Relaxed crystal structures

PbGa4O8 (C2/m), relaxed in HSE06:
{"group": "C2/m", "cell": {"a": 12.085, "b": 3.139, "c": 9.734, "beta": 122.93}, "sites": [["Ga", "4i", 0.2384, 0, 0.6303], ["Ga", "4i", 0.4647, 0, 0.297], ["Pb", "2a", 0, 0, 0], ["O", "4i", 0.101, 0, 0.6769], ["O", "4i", 0.1768, 0, 0.2348], ["O", "4i", 0.3544, 0, 0.541], ["O", "4i", 0.4332, 0, 0.0888]]}

Al4SnO8 (C2/m), relaxed in HSE06:
{"group": "C2/m", "cell": {"a": 11.66, "b": 2.995, "c": 9.348, "beta": 123.03}, "sites": [["Al", "4i", 0.2372, 0, 0.6299], ["Al", "4i", 0.4642, 0, 0.2954], ["Sn", "2a", 0, 0, 0], ["O", "4i", 0.1009, 0, 0.6785], ["O", "4i", 0.1762, 0, 0.2328], ["O", "4i", 0.3558, 0, 0.5426], ["O", "4i", 0.4355, 0, 0.0895]]}

In4SnO8 (C2/m), relaxed in HSE06:
{"group": "C2/m", "cell": {"a": 13.331, "b": 3.332, "c": 10.309, "beta": 125.12}, "sites": [["In", "4i", 0.2427, 0, 0.6383], ["In", "4i", 0.4627, 0, 0.2822], ["Sn", "2a", 0, 0, 0], ["O", "4i", 0.1109, 0, 0.693], ["O", "4i", 0.1564, 0, 0.2184], ["O", "4i", 0.3517, 0, 0.5347], ["O", "4i", 0.4423, 0, 0.0696]]}

PbAl4O8 (C2/m), relaxed in HSE06:
{"group": "C2/m", "cell": {"a": 11.61, "b": 3.038, "c": 9.507, "beta": 122.6}, "sites": [["Al", "4i", 0.2357, 0, 0.6259], ["Al", "4i", 0.4635, 0, 0.299], ["Pb", "2a", 0, 0, 0], ["O", "4i", 0.0987, 0, 0.6729], ["O", "4i", 0.1808, 0, 0.2404], ["O", "4i", 0.356, 0, 0.5433], ["O", "4i", 0.4299, 0, 0.0946]]}
